Relaxed structures: amorphous Zn44Sn29In27 oxide

A learned potential made each cell by melting and quenching, and DFT then relaxed it at 0 K.

A cell of the glass, with its volume free (In12O60Sn12Zn18), relaxed in r2SCAN+rVV10:
102
Lattice="10.7983 0 0 0 10.7983 0 0 0 10.7983" pbc="T T T"
O 1.074 3.534 0.011
Zn 5.923 6.051 0.014
Zn 5.362 1.632 0.271
Zn 8.203 7.96 0.301
In 0.211 5.545 0.526
O 2.311 5.793 0.515
In 8.015 3.071 0.634
O 3.409 8.522 0.708
O 2.05 0.975 0.813
O 6.565 9.142 0.798
O 0.813 8.888 0.948
O 4.249 3.241 1.187
Sn 0.376 2.032 1.29
O 4.553 0.117 1.529
O 5.187 6.238 1.74
O 6.938 1.385 1.785
In 2.426 9.938 1.922
In 3.169 6.906 2.038
O 7.094 4.392 2.069
O 8.52 7.164 2.089
In 9.884 9.082 2.131
O 9.505 3.023 2.155
O 10.594 0.48 2.545
Zn 3.41 1.877 2.548
Sn 6.242 10.307 2.502
O 0.065 5.613 2.581
Zn 8.693 1.26 2.73
Sn 5.124 4.425 2.728
O 1.505 2.702 2.932
Zn 6.757 7.048 2.916
O 8.199 10.075 2.938
In 8.915 5.01 3.12
O 2.517 8.325 3.332
O 3.157 5.192 3.374
O 5.71 8.541 3.448
O 2.692 0.365 3.64
O 4.837 2.757 3.826
In 1.203 4.514 3.972
Zn 0.978 1.113 4.074
O 10.338 8.903 4.236
O 5.542 5.649 4.33
O 5.63 0.139 4.424
O 8.222 1.341 4.72
O 10.082 4.037 4.729
O 8.047 6.208 4.7
Zn 9.158 10.397 4.744
Zn 1.368 8.331 4.805
Sn 6.226 1.94 5.025
O 7.396 3.583 5.249
Zn 3.722 5.552 5.272
Zn 3.587 10.74 5.282
In 6.001 8.838 5.445
O 0.545 6.677 5.543
In 9.389 7.499 5.561
O 10.688 1.061 5.672
Sn 9.286 2.674 5.841
O 8.002 9.279 5.808
O 2.019 4.336 5.95
Sn 6.641 5.307 6
O 1.901 9.653 6.155
O 2.882 1.365 6.453
O 4.697 4.388 6.692
O 3.158 6.789 6.713
O 6.014 7.107 6.714
O 4.62 9.763 6.69
O 5.968 1.789 6.978
Sn 1.088 0.359 7.253
Sn 3.047 3.148 7.338
Sn 1.29 5.936 7.274
O 8.923 7.571 7.587
Zn 8.673 9.565 7.612
O 8.936 2.311 7.723
In 3.069 8.675 7.741
O 7.379 4.785 7.783
Zn 5.605 0.188 7.937
O 10.488 4.881 7.88
Zn 4.432 5.942 8.079
O 1.201 2.126 8.198
Zn 7.009 2.932 8.2
O 10.353 10.168 8.216
Zn 6.645 7.994 8.352
O 2.449 4.784 8.517
O 1.317 7.632 8.473
O 7.127 9.963 8.702
In 8.876 5.903 8.822
O 4.71 8.058 9.021
O 1.998 10.171 8.954
In 10.41 3.09 9.097
O 3.656 2.588 9.252
O 4.671 0.245 9.657
O 4.817 5.042 9.732
Zn 2.743 0.959 9.802
O 7.258 6.888 9.835
Sn 0.26 8.869 9.754
O 6.974 2.04 9.935
Zn 8.291 0.319 10.004
O 10.114 7.072 10.245
Sn 3.121 4.184 10.417
O 9.239 4.466 10.385
O 9.743 1.665 10.597
Sn 4.897 9.321 10.582
O 9.278 9.577 10.727

A cell of the glass, with its volume free (In10O57Sn12Zn18), relaxed in r2SCAN+rVV10:
97
Lattice="10.6848 0 0 0 10.6848 0 0 0 10.6848" pbc="T T T"
O 7.895 0.712 0.023
Zn 9.485 4.08 0.192
O 9.592 9.069 0.195
O 5.047 4.908 0.323
Sn 3.058 0.469 0.417
O 5.584 2.101 0.469
In 9.942 0.55 0.572
O 3.55 7.632 0.58
Zn 8.515 7.613 0.735
Zn 0.691 8.497 0.814
O 4.856 10.276 0.814
O 10.541 2.572 0.871
O 1.862 4.359 0.976
Sn 3.285 5.662 0.956
In 5.488 8.315 1.126
O 1.402 10.283 1.238
Sn 6.354 3.787 1.46
Sn 6.517 0.651 1.551
O 2.821 1.798 1.859
O 7.187 9.548 2.117
O 7.219 5.457 2.154
O 7.558 2.285 2.339
O 1.271 7.389 2.257
In 1.168 3.145 2.52
O 9.727 0.057 2.58
O 8.845 7.572 2.663
O 3.542 5.642 3.032
O 5.357 7.721 3.059
O 5.311 3.43 3.157
O 10.626 4.764 3.21
Zn 4.028 1.798 3.292
In 1.007 10.452 3.346
O 5.545 0.62 3.418
Sn 10.553 6.771 3.566
Sn 8.619 9.534 3.639
Sn 7.123 6.659 3.711
In 2.986 7.564 3.721
O 0.657 1.727 3.952
O 2.798 9.684 4.042
Zn 5.433 9.41 4.217
In 6.95 2.044 4.337
O 2.933 3.086 4.372
O 10.418 8.877 4.429
Sn 4.374 4.465 4.616
Zn 9.669 4.162 4.736
O 7.309 8.434 4.737
O 8.905 6.13 4.823
O 1.355 6.883 4.939
O 8.065 0.276 5.121
O 6.012 5.671 5.137
O 4.209 7.927 5.425
O 8.371 3.054 5.463
In 1.547 2.301 5.728
O 5.561 2.925 5.754
Zn 3.358 9.636 6.023
O 5.308 10.287 5.991
O 0.392 3.972 6.234
O 3.523 5.321 6.279
Zn 0.438 8.43 6.27
Zn 9.124 1.313 6.443
Zn 1.52 5.575 6.38
Zn 7.226 9.663 6.495
O 2.939 1.044 6.807
O 0.291 1.062 6.818
Sn 5.079 6.747 6.758
In 8.739 6.95 6.768
Zn 6.96 3.883 6.868
In 4.976 1.323 7.088
O 9.227 8.994 7.2
O 0.118 6.662 7.304
O 6.823 7.774 7.29
O 1.897 9.166 7.278
Zn 9.731 3.704 7.71
O 8.311 5.125 7.679
O 8.229 2.334 7.947
O 5.721 5.337 8.05
Sn 1.612 0.319 8.234
O 4.473 7.998 8.261
O 6.341 0.159 8.412
O 5.333 2.777 8.526
Zn 6.131 8.967 8.838
Zn 9.814 9.178 8.985
Zn 4.352 4.393 9.072
Zn 0.072 6.1 9.204
O 10.659 0.221 9.322
O 0.055 4.17 9.26
Sn 2.818 7.863 9.265
Sn 6.934 1.915 9.438
O 2.926 5.726 9.473
In 7.226 5.726 9.464
O 2.907 9.906 9.518
O 2.441 1.735 9.593
O 0.915 7.769 9.711
Zn 1.368 3.171 10.182
O 6.766 7.72 10.289
O 7.547 3.771 10.406
O 9.111 6.038 10.427

A cell of the glass, with its volume free (In12O61Sn12Zn19), relaxed in r2SCAN+rVV10:
104
Lattice="10.9212 0 0 0 10.9212 0 0 0 10.9212" pbc="T T T"
O 7.545 6.191 0.074
O 10.625 10.823 0.161
Zn 8.874 0.851 0.446
O 1.139 6.979 0.533
Zn 5.535 9.004 0.455
In 0.407 2.796 0.619
Zn 2.957 7.41 0.982
O 9.594 7.718 0.959
In 0.414 9.031 1.071
Zn 3.338 1.159 1.36
O 4.633 2.604 1.362
O 9.966 4.489 1.371
O 4.768 10.585 1.508
O 7.165 2.167 1.588
Zn 10.76 6.183 1.748
O 5.693 4.926 1.771
Sn 3.654 4.458 1.993
O 6.144 7.892 1.988
O 8.446 10.755 1.994
O 1.844 3.587 2.209
In 8.158 8.539 2.224
O 2.14 8.756 2.278
O 10.752 1.696 2.434
In 6.509 0.232 2.603
O 3.366 6.339 2.595
Sn 6.209 3.344 2.939
Zn 3.415 10.009 2.996
Zn 9.481 3.911 3.069
O 10.222 9.177 3.112
O 2.721 0.937 3.179
O 0.474 6.517 3.531
In 9.808 0.215 3.667
Sn 1.237 2.353 3.747
O 4.411 3.784 3.762
O 8.457 6.999 3.927
O 7.051 9.598 3.859
O 5.798 1.562 4.038
O 7.785 3.91 4.026
Sn 2.309 7.381 3.965
In 5.749 7.825 4.017
O 3.883 8.68 4.337
O 10.637 3.508 4.52
Sn 10.221 7.751 4.64
Zn 3.956 1.536 4.702
O 8.484 1.037 5.038
Zn 7.57 5.604 4.953
O 1.177 8.524 5.14
O 0.543 0.926 5.204
O 2.53 2.894 5.246
O 5.595 6.057 5.333
O 2.621 5.916 5.452
Zn 9.374 2.654 5.67
In 4.137 4.461 5.723
Zn 7.793 9.879 5.692
Zn 6.758 1.635 5.848
Zn 1.616 10.245 5.88
O 3.363 0.23 6.002
O 6.284 8.539 5.989
O 9.507 9.09 5.954
O 5.557 3.079 6.405
O 10.598 6.549 6.467
In 4.76 9.883 6.761
In 1.372 2.288 6.856
O 7.662 5.624 6.913
O 6.622 0.035 7.016
Sn 1.415 5.559 6.98
O 0.158 3.993 7.197
Sn 6.065 7.009 7.249
O 8.434 3.031 7.336
O 4.17 7.907 7.407
Zn 10.568 8.287 7.407
Zn 9.445 5.112 7.537
O 2.826 4.056 7.645
O 1.33 9.414 7.7
In 6.599 3.966 7.923
O 9.44 0.16 8.367
O 7.402 8.053 8.404
O 1.395 1.146 8.517
O 5.378 5.602 8.509
O 1.802 6.721 8.564
Zn 9.041 1.984 8.794
In 7.509 10.187 8.802
Sn 2.955 8.434 8.929
O 4.207 10.117 8.854
Sn 0.271 10.431 9.187
O 10.144 8.586 9.253
Zn 3.131 0.632 9.403
O 4.507 2.304 9.355
O 9.61 5.791 9.387
Sn 2.92 3.557 9.64
Zn 0.564 6 9.933
O 7.261 0.993 9.975
O 6.856 3.858 10.007
O 1.08 4.124 10.038
Sn 8.596 7.556 10.044
O 1.881 9.539 10.288
O 9.498 2.559 10.538
O 4.269 7.712 10.518
In 5.585 5.852 10.683
O 7.416 9.192 10.734
O 2.303 1.856 10.841
Sn 5.986 2.265 10.785
Zn 8.678 4.499 10.76
O 3.662 4.924 10.905

A cell of the glass, with its volume free (In10O57Sn12Zn18), relaxed in r2SCAN+rVV10:
97
Lattice="10.6384 0 0 0 10.6384 0 0 0 10.6384" pbc="T T T"
O 0.646 3.149 0.047
O 5.508 6.647 0.147
Sn 7.718 2.027 0.251
O 9.693 6.282 0.343
Zn 3.458 6.188 0.383
O 1.86 7.208 0.561
In 6.119 4.716 0.772
In 8.849 9.708 0.834
Zn 1.052 1.474 1.01
Zn 4.491 1.533 1.11
O 6.01 2.722 1.128
Sn 10.136 4.48 1.085
Sn 5.488 8.578 1.08
O 4.049 4.856 1.714
O 8.707 3.169 1.762
O 7.7 0.606 1.916
O 2.812 1.774 2.139
O 4.187 7.685 2.286
Zn 2.179 7.85 2.314
O 4.854 10.473 2.256
O 1.01 4.091 2.474
O 6.867 8.572 2.548
O 9.689 8.736 2.485
O 10.461 1.12 2.597
O 6.658 5.674 2.635
Zn 3.006 3.595 2.832
In 8.303 7.137 2.829
O 1.675 9.582 2.794
O 9.509 5.483 2.991
Sn 8.629 1.828 3.297
Sn 4.759 6.007 3.308
In 3.136 0.168 3.559
In 6.539 10.391 3.552
O 2.501 6.419 3.7
Zn 0.712 2.597 3.778
Zn 0.815 5.529 3.764
Sn 10.634 10.037 3.788
O 6.76 1.905 4.1
O 4.554 4.148 4.27
O 8.77 0.066 4.45
O 9.555 2.919 4.734
O 1.33 0.924 4.775
O 2.093 3.531 4.871
In 8.64 4.868 4.913
O 8.084 7.036 5.035
O 4.179 1.325 5.121
O 4.822 6.76 5.166
Zn 2.929 7.529 5.24
Sn 5.666 2.876 5.442
O 10.517 5.751 5.424
O 0.213 8.889 5.413
O 3.067 9.388 5.386
O 6.318 9.687 5.476
Zn 3.377 4.819 5.763
O 6.854 4.497 5.928
Zn 9.678 7.569 6.024
Sn 2.427 2.019 6.196
Zn 4.601 10.205 6.161
In 6.433 7.578 6.271
Zn 8.222 10.361 6.357
O 2.307 6.144 6.628
Zn 1.45 9.583 6.68
Zn 9.942 2.331 6.757
O 4.068 3.155 6.957
O 6.677 2.279 7.197
O 9.316 4.123 7.173
O 9.655 0.597 7.305
Sn 0.465 5.255 7.26
O 1.235 3.291 7.441
O 1.96 0.604 7.518
O 7.621 8.945 7.579
O 10.069 6.982 7.844
O 4.964 7.9 7.827
O 4.597 0.274 7.938
Sn 7.503 4.204 8.019
O 7.233 6.226 8.095
Zn 3.14 7.151 8.109
O 1.832 8.525 8.485
Sn 5.137 2.184 8.576
Zn 5.404 6.186 8.875
Zn 8.374 7.657 8.908
In 6.064 9.663 8.86
Zn 10.372 0.154 9.022
O 5.755 4.074 9.105
O 0.926 5.409 9.184
O 3.52 5.493 9.193
In 2.855 10.387 9.279
In 2.212 3.731 9.418
O 6.382 1.038 9.71
O 3.552 2.101 9.847
Sn 0.479 7.322 9.768
O 9.795 8.819 9.784
O 8.186 3.796 9.941
O 1.182 0.123 10.329
O 4.423 9.431 10.272
O 9.205 0.839 10.414
O 7.15 8.836 10.492

A cell of the glass, with its volume free (In12O60Sn12Zn18), relaxed in r2SCAN+rVV10:
102
Lattice="10.89 0 0 0 10.89 0 0 0 10.89" pbc="T T T"
O 8.787 3.135 0.137
In 3.23 6.188 0.092
O 6.667 4.649 0.282
O 5.531 9.72 0.38
Sn 10.182 9.763 0.372
Zn 8.74 5.09 0.517
O 7.92 6.945 0.493
O 10.086 0.846 0.599
O 7.196 0.942 0.559
O 2.404 1.391 0.724
Zn 6.086 7.685 0.891
O 4.667 2.932 0.985
O 2.687 7.945 0.955
O 1.162 10.105 1.142
O 2.235 4.553 1.266
O 4.725 6.179 1.65
In 8.786 1.958 1.956
O 10.074 8.593 2.011
Sn 5.761 4.526 2.089
Zn 6.42 10.474 2.1
Sn 1.135 0.967 2.213
O 0.042 2.657 2.216
In 1.332 8.328 2.436
O 9.521 5.167 2.481
Zn 8.567 7.233 2.455
O 6.88 8.567 2.506
Sn 0.595 4.597 2.573
Zn 4.079 2.093 2.721
O 7.149 3.171 2.699
O 8.077 0.292 3.054
Zn 3.39 5.947 3.112
O 1.48 6.341 3.131
O 5.404 0.787 3.364
O 6.986 5.761 3.356
O 4.319 4.035 3.474
O 2.577 1.162 3.6
O 0.082 0.13 3.75
In 9.277 9.781 3.937
Zn 6.322 7.667 4.075
Sn 8.198 4.407 4.227
O 2.257 8.946 4.194
Zn 7.078 1.636 4.303
O 8.952 2.545 4.32
O 4.662 6.771 4.424
O 9.003 7.823 4.415
O 0.637 4.031 4.48
Zn 4.596 0.366 4.973
Zn 10.694 2.344 4.96
In 1.626 10.622 5.214
Zn 3.112 7.622 5.291
In 4.89 4.844 5.367
O 6.63 3.595 5.497
O 6.294 8.67 5.749
Zn 0.91 5.292 5.842
O 2.808 5.74 5.812
O 8.927 5.257 5.873
O 9.079 10.581 5.941
O 6.334 0.746 6.016
O 0.862 1.439 6.231
Zn 9.412 7.16 6.184
O 3.391 0.401 6.44
O 4.101 3.22 6.72
Sn 7.317 10.005 6.791
O 0.751 9.539 6.859
O 3.437 8.301 7.087
Sn 2.416 2.206 7.185
O 0.184 6.582 7.175
Zn 5.345 7.741 7.2
In 5.952 2.361 7.291
O 5.218 5.832 7.341
O 1.556 4.007 7.451
Zn 8.275 4.532 7.556
O 8.794 8.56 7.636
In 3.245 5.263 7.811
Sn 10.045 10.263 7.785
Zn 4.004 10.079 7.877
In 1.568 8.134 8.194
O 9.744 3.478 8.288
O 5.923 9.514 8.267
O 8.218 0.239 8.394
O 7.775 6.273 8.484
O 6.798 3.688 8.602
In 0.258 5.049 8.81
O 0.143 0.666 9.013
O 5.677 1.243 9.118
O 2.87 1.814 9.063
O 2.033 6.352 9.192
O 2.751 9.65 9.307
In 6.013 5.579 9.357
O 10.672 8.83 9.5
Sn 8.847 7.526 9.58
O 3.934 4.501 9.719
Sn 10.15 2.283 9.843
Sn 6.762 10.578 9.89
Zn 1.921 0.31 10.006
O 4.944 7.239 10.064
O 0.853 3.439 10.194
O 10.081 6.064 10.238
In 6.462 2.663 10.524
O 8.333 9.356 10.477
Sn 2.84 3.111 10.734
Zn 3.852 9.001 10.752

A cell of the glass, with its volume free (In12O61Sn12Zn19), relaxed in r2SCAN+rVV10:
104
Lattice="10.9262 0 0 0 10.9262 0 0 0 10.9262" pbc="T T T"
O 7.054 2.91 0.088
O 1.13 3.866 0.139
Zn 7.446 9.408 0.105
O 1.864 0.98 0.194
O 9.217 4.78 0.244
O 3.107 6.566 0.208
O 0.332 7.265 0.283
In 4.007 8.438 0.309
O 8.12 7.639 0.545
O 4.3 2.607 0.621
Zn 8.806 0.9 1.029
Zn 1.484 5.884 1.125
In 5.029 0.703 1.206
Sn 2.441 2.669 1.245
In 1.279 10.174 1.161
O 7.11 10.915 1.197
Sn 10.366 3.561 1.401
O 5.587 7.238 1.402
Sn 4.466 5.607 1.637
O 10.173 10.535 1.746
O 4.112 9.82 1.806
Zn 6.906 3.182 1.969
O 2.849 4.501 2.108
O 8.827 2.577 2.317
O 0 5.293 2.284
O 0.782 2.419 2.395
Zn 8.042 7.554 2.529
O 3.219 1.468 2.76
O 6.002 1.698 2.866
O 5.629 4.429 2.983
O 3.37 6.883 2.952
O 1.363 9.491 3.078
Zn 6.937 10.895 3.166
O 8.25 5.76 3.416
In 4.892 8.489 3.419
O 7.03 8.884 3.423
O 9.791 7.928 3.539
Sn 10.359 9.89 3.729
Zn 4.643 2.697 3.849
Zn 2.078 7.969 4.006
Sn 1.779 1.736 4.132
Zn 2.677 5.259 4.116
Sn 10.199 5.943 4.056
In 9.088 2.122 4.378
O 8.572 10.893 4.353
O 0.01 0.968 4.508
O 5.66 6.86 4.543
O 5.375 10.382 4.474
O 2.801 3.362 4.646
O 10.314 3.914 4.564
Sn 6.755 5.177 4.599
O 1.131 6.413 4.749
O 7.438 3.322 5.028
O 3.546 8.404 5.322
O 2.557 0.473 5.514
In 7.258 9.49 5.521
O 0.156 9.573 5.611
O 4.874 2.384 5.909
Sn 4.535 0.395 5.976
O 3.571 5.552 6.032
O 9.72 5.941 6.202
Zn 2.196 9.521 6.289
O 9.491 2.059 6.539
Sn 4.894 7.038 6.464
Zn 10.717 0.438 6.576
Zn 6.852 2.366 6.628
Zn 3.455 3.636 6.609
Sn 10.238 3.951 6.576
O 6.591 5.654 6.558
Zn 10.552 7.925 6.56
O 8.653 8.452 6.703
O 6.484 0.386 6.783
O 1.273 4.087 6.826
Zn 1.807 6.079 6.782
O 5.979 8.657 6.954
Zn 8.111 6.616 7.285
O 1.487 7.986 7.283
O 3.778 10.4 7.637
O 10.739 10.521 8.328
O 6.96 3.09 8.388
Zn 9.161 9.426 8.381
O 1.386 1.717 8.486
O 4.734 6.777 8.478
In 5.923 10.169 8.536
O 3.612 3.599 8.624
O 10.035 4.004 8.586
O 1.736 5.814 8.841
O 10.061 7.681 8.838
In 1.366 3.743 8.945
O 7.971 5.894 9.192
In 2.822 0.431 9.261
In 1.237 7.795 9.337
Zn 3.618 5.52 9.372
O 7.857 10.306 9.373
Zn 10.726 1.098 9.451
In 5.309 2.942 9.742
Sn 8.393 3.595 9.688
O 4.872 0.682 9.859
In 6.244 6.725 10.046
O 5.719 8.775 10.122
O 2.274 9.39 10.301
Sn 9.503 6.654 10.458
O 9.713 2.131 10.681
O 5.227 5.005 10.706
